Relaxed structures from a DFT study of these cases:
- MoOF4 adsorbed on a full inhibitor layer of aniline (bound by aniline → C6H6N* + ½ H2; 2.0 per nm²) on bare W(110)
- the reaction MoOF4 → MoF4* + O* at a full inhibitor layer of aniline (bound by aniline → C6H6N* + ½ H2; 2.0 per nm²) on bare W(110)
- MoOF4 adsorbed on a full inhibitor layer of aniline (bound by aniline → C6H6N* + ½ H2; 2.0 per nm²), less one molecule per cell, on bare W(110)
- the reaction MoOF4 → MoF4* + O* at a full inhibitor layer of aniline (bound by aniline → C6H6N* + ½ H2; 2.0 per nm²), less one molecule per cell, on bare W(110)

They can include metastable forms and reference structures, such as a clean host or a free molecule. Learned potentials proposed many of the starting structures, and made any amorphous part.

A slab (C12F4H12MoN2OW84, net moment 0.8 μB), relaxed in r2SCAN+rVV10 with the first 42 atoms held:
116
Lattice="12.9382 0 0 -5.9863 11.47 0 0 0 22.5" pbc="T T F"
W 3.862 0.273 6
W 11.586 0.819 6
W 6.373 1.365 6
W 1.159 1.912 6
W 8.883 2.458 6
W 3.669 3.004 6
W -1.545 3.55 6
W 6.179 4.096 6
W 0.965 4.643 6
W 8.69 5.189 6
W 3.476 5.735 6
W -1.738 6.281 6
W 5.986 6.827 6
W 0.772 7.374 6
W 8.497 7.92 6
W 3.283 8.466 6
W -1.931 9.012 6
W 5.793 9.558 6
W 0.579 10.104 6
W -4.635 10.651 6
W 3.09 11.197 6
W 0 0 8.235
W 7.724 0.546 8.235
W 2.51 1.092 8.235
W 10.235 1.639 8.235
W 5.021 2.185 8.235
W -0.193 2.731 8.235
W 7.531 3.277 8.235
W 2.317 3.823 8.235
W 10.042 4.37 8.235
W 4.828 4.916 8.235
W -0.386 5.462 8.235
W 7.338 6.008 8.235
W 2.124 6.554 8.235
W -3.09 7.101 8.235
W 4.635 7.647 8.235
W -0.579 8.193 8.235
W 7.145 8.739 8.235
W 1.931 9.285 8.235
W -3.283 9.832 8.235
W 4.441 10.378 8.235
W -0.772 10.924 8.235
W 0.933 4.64 10.445
W 3.855 0.286 10.473
W 11.597 0.829 10.46
W 6.366 1.332 10.458
W 1.163 1.908 10.499
W 8.854 2.459 10.462
W 3.676 3.012 10.494
W -1.579 3.536 10.473
W 6.182 4.077 10.46
W 8.697 5.198 10.466
W 3.471 5.728 10.483
W -1.745 6.287 10.476
W 5.983 6.799 10.47
W 0.777 7.404 10.474
W 8.501 7.915 10.465
W 3.326 8.459 10.456
W -1.924 9.018 10.476
W 5.808 9.563 10.483
W 0.578 10.093 10.473
W -4.621 10.661 10.467
W 3.084 11.191 10.501
W 7.474 3.27 12.536
W -0.443 5.438 12.576
W 7.368 6.011 12.631
W 2.066 6.516 12.605
W -3.077 7.09 12.636
W 7.193 8.681 12.583
W -3.279 9.806 12.599
W -0.818 10.907 12.648
W 7.642 0.527 12.724
W 2.547 1.061 12.693
W 10.179 1.635 12.66
W 4.986 2.199 12.657
W -0.196 2.728 12.749
W 2.23 3.901 12.71
W 10.068 4.378 12.738
W 4.654 7.638 12.693
W 1.988 9.241 12.694
W 4.514 10.459 12.693
W -5.925 11.443 12.74
W 4.947 4.945 12.791
W -0.575 8.16 12.778
O 3.73 9.043 13.865
N 3.761 1.803 14.392
N 10 2.996 14.416
C 11.04 2.052 14.634
C 2.611 5.371 14.596
C 3.966 6.022 14.642
C 10.586 0.642 14.74
C 3.779 3.199 14.652
C 2.53 3.914 14.827
Mo 0.765 9.916 14.781
F -0.995 10.916 14.769
C 5.64 11.084 14.809
F 7.587 0.35 14.906
C 0.431 1.378 14.894
C -0.523 2.474 14.899
C 5.049 3.827 14.934
F -0.424 8.25 14.921
C 0.054 0.007 14.993
H 9.176 2.795 14.976
C 5.125 5.239 15.031
H 3.98 7.052 15.011
H 4.203 1.207 15.087
H 1.811 5.931 15.096
H 1.442 1.599 15.212
H 5.885 3.21 15.248
H 5.365 10.118 15.22
H 9.671 0.456 15.296
H -5.223 10.771 15.402
H -0.354 3.327 15.548
H 1.806 3.531 15.537
H 5.99 5.724 15.465
F 2.04 9.246 16.018
